Relaxed point defects in CaGa2O4 (Pnma)

Each is one defect in a periodic cell, named by the atoms that it adds and removes. Nearby atoms may have rearranged, and its site needn't be the most stable one. Unless it was free, the lattice is the bulk crystal's, which may come from another functional.

Ga in place of one O atom (Ca16Ga33O63, charge +4, atomic moments summing to 0.7 μB), loosely relaxed in r2SCAN:
112
Lattice="-9.1143 -5.9678 0 9.1143 -5.9678 0 0 -5.9678 10.5643" pbc="T T T"
O 1.069 -9.692 0.241
O -8.045 -6.72 0.241
O 1.077 -6.717 0.228
O 1.078 -3.727 0.229
O 3.862 -9.719 0.81
O -5.252 -6.694 0.809
O 3.829 -6.708 0.758
O 3.83 -3.736 0.758
Ga -0.766 -9.682 1.071
Ga -3.923 -8.224 1.135
Ga 5.191 -8.188 1.136
Ga -0.723 -6.711 1.118
Ga 8.348 -6.732 1.071
Ga -3.906 -5.223 1.118
Ga 5.142 -5.222 1.14
Ga -0.722 -3.736 1.118
Ca 2.202 -11.19 1.56
Ca -6.886 -8.213 1.608
Ca 2.227 -8.199 1.607
Ca 2.22 -5.222 1.627
O -2.688 -9.701 1.676
O -2.698 -6.7 1.735
O 6.426 -6.711 1.676
O -2.698 -3.745 1.734
O -0.318 -11.191 2.233
O -0.222 -8.227 2.32
O -0.211 -5.224 2.309
O -0.222 -2.22 2.319
O -4.735 -8.308 2.951
O 4.378 -8.106 2.951
O 4.295 -5.222 2.991
O -4.924 -5.223 3.18
O 1.85 -12.632 3.593
Ca -2.555 -11.19 3.616
O 1.847 -9.753 3.594
Ca -2.297 -8.22 3.624
Ca 6.818 -8.193 3.624
O 1.879 -6.732 3.6
Ca -2.263 -5.223 3.625
O 1.88 -3.716 3.6
Ga 0.14 -11.188 3.993
Ga 4.081 -9.47 4.1
Ga -8.521 -8.254 4.12
Ga 0.593 -8.162 4.121
Ga -5.033 -6.945 4.101
Ga 0.619 -5.224 4.116
Ga -5.332 -9.747 4.198
Ga 3.781 -6.667 4.197
O -0.733 -6.719 4.543
O -0.733 -3.729 4.543
O -0.808 -12.679 4.575
O -0.811 -9.702 4.577
Ga 2.455 -11.192 4.677
O 5.658 -9.763 5.085
O -3.509 -9.676 5.064
O -3.456 -6.651 5.086
O 5.606 -6.737 5.063
O -5.636 -11.19 5.526
O 3.491 -8.258 5.489
O -5.622 -8.155 5.49
O 1.025 -11.19 5.887
O 0.745 -14.155 6.048
O 0.745 -8.228 6.049
O 0.765 -5.224 6.056
Ga -3.799 -11.189 6.4
Ga -3.801 -8.226 6.428
Ga 5.313 -8.187 6.425
Ga -0.642 -12.763 6.504
Ga 5.498 -11.191 6.483
Ga 8.565 -9.708 6.483
Ga -0.642 -9.621 6.506
Ga -0.55 -6.709 6.483
O -1.793 -11.191 6.945
Ca -6.756 -9.716 6.942
Ca 2.359 -6.697 6.941
O -1.881 -14.207 6.996
O -1.881 -8.177 6.998
O -1.806 -5.224 7.035
Ca 2.325 -12.784 7.108
Ca 2.325 -9.597 7.108
O 4.744 -12.645 7.516
O 4.745 -9.736 7.516
O -4.32 -12.677 7.57
O -4.321 -9.703 7.571
O 0.258 -15.651 8.28
O 0.24 -12.67 8.257
O 0.24 -9.71 8.258
O 0.259 -6.729 8.281
O 2.705 -14.186 8.908
O -6.416 -11.19 8.894
O 2.687 -11.19 8.876
O 2.706 -8.194 8.908
Ca -2.205 -12.676 8.95
Ca -2.205 -9.706 8.952
Ca 6.933 -9.69 8.957
Ca -2.182 -6.723 8.958
Ga -5.143 -12.674 9.4
Ga 3.987 -12.67 9.404
Ga -5.144 -9.703 9.401
Ga 3.988 -9.709 9.404
Ga 0.745 -14.18 9.489
Ga -8.368 -11.19 9.458
Ga 0.74 -11.19 9.489
Ga 0.746 -8.199 9.49
O -3.811 -14.175 9.772
O -3.803 -11.19 9.773
O 5.312 -11.19 9.764
O -3.812 -8.204 9.773
O 8.052 -11.191 10.318
O -1.077 -14.156 10.353
O -1.072 -11.191 10.36
O -1.076 -8.226 10.354

Ga in place of one O atom (Ca16Ga33O63, charge -2, atomic moments summing to 0.6 μB), loosely relaxed in r2SCAN:
112
Lattice="-9.1143 -5.9678 0 9.1143 -5.9678 0 0 -5.9678 10.5643" pbc="T T T"
O 1.085 -9.719 0.254
O 1.018 -6.882 0.326
O -8.031 -6.692 0.255
O 1.013 -3.562 0.326
O 3.825 -9.713 0.764
O -5.291 -6.705 0.762
O 3.909 -6.763 0.889
O 3.91 -3.685 0.899
Ga -0.738 -9.708 1.114
Ga -0.736 -6.755 1.107
Ga 8.375 -6.704 1.112
Ga -0.74 -3.69 1.106
Ga -3.94 -8.211 1.209
Ga 5.173 -8.204 1.207
Ga -3.974 -5.227 1.164
Ga 5.177 -5.223 1.193
Ca 2.193 -5.222 1.451
Ca 2.212 -11.191 1.649
Ca -6.868 -8.191 1.653
Ca 2.246 -8.223 1.657
O -2.684 -6.711 1.691
O -2.685 -3.734 1.691
O -2.641 -9.687 1.767
O 6.469 -6.721 1.76
O -0.206 -11.19 2.314
O -0.252 -8.235 2.328
O -0.237 -5.223 2.258
O -0.255 -2.209 2.327
O -4.764 -8.177 3.022
O 4.349 -8.233 3.02
O -4.8 -5.221 2.974
O 4.36 -5.223 3.021
O 1.884 -12.678 3.608
Ca -2.323 -11.189 3.641
O 1.883 -9.701 3.607
Ca 6.798 -8.203 3.648
O 1.887 -6.713 3.56
Ca -2.32 -5.221 3.614
O 1.887 -3.73 3.558
Ca -2.316 -8.208 3.65
Ga 0.601 -11.188 4.126
Ga -8.508 -8.212 4.089
Ga 0.605 -8.198 4.092
Ga 0.624 -5.221 4.056
Ga -5.284 -9.702 4.153
Ga 3.842 -9.706 4.178
Ga -5.271 -6.702 4.177
Ga 3.831 -6.709 4.154
O -0.727 -12.675 4.522
O -0.728 -9.703 4.523
O -0.72 -6.701 4.488
O -0.719 -3.741 4.486
O -3.459 -9.703 5.034
O 5.658 -9.713 4.981
O -3.456 -6.697 4.983
O 5.656 -6.709 5.033
O -5.608 -11.188 5.5
O 3.513 -11.186 5.51
O -5.594 -8.223 5.495
O 3.521 -8.185 5.494
O 0.76 -14.202 6.017
O 0.757 -8.176 6.019
O 0.773 -5.219 6.008
O 0.739 -11.187 6.074
Ga -3.767 -8.213 6.339
Ga 5.35 -8.199 6.339
Ga -0.611 -12.7 6.444
Ga -3.799 -11.191 6.371
Ga 5.355 -11.191 6.366
Ga -0.613 -9.679 6.445
Ga 8.545 -9.708 6.43
Ga -0.572 -6.703 6.436
Ca 2.36 -12.752 6.839
O -1.852 -14.188 6.885
Ca -6.758 -9.717 6.896
Ca 2.366 -9.614 6.854
O -1.858 -8.191 6.887
Ca 2.352 -6.69 6.893
O -1.815 -5.221 6.923
O -1.878 -11.191 6.964
O 4.978 -12.722 7.503
O 4.991 -9.66 7.503
O -4.297 -12.679 7.552
O -4.298 -9.706 7.553
O 0.215 -15.692 8.268
O 0.015 -12.821 8.262
O 0.009 -9.559 8.262
O 0.2 -6.684 8.27
O 2.627 -14.39 8.796
O -6.43 -11.194 8.848
O 2.606 -7.99 8.779
Ca -2.262 -12.71 8.905
Ca -2.261 -9.669 8.904
Ca 6.979 -9.709 8.903
Ca -2.162 -6.695 8.912
Ga 2.623 -11.185 9.031
Ga 0.444 -11.189 9.269
Ga 4.062 -12.813 9.378
Ga -5.194 -12.673 9.369
Ga -5.186 -9.74 9.374
Ga 4.13 -9.633 9.391
Ga 0.758 -14.202 9.479
Ga -8.351 -11.192 9.469
Ga 0.756 -8.177 9.476
O -3.806 -14.149 9.803
O -3.832 -11.196 9.783
O -3.809 -8.236 9.802
O 5.53 -11.165 9.895
O -1.128 -11.192 10.325
O -1.116 -14.215 10.36
O 8.096 -11.19 10.355
O -1.121 -8.165 10.358
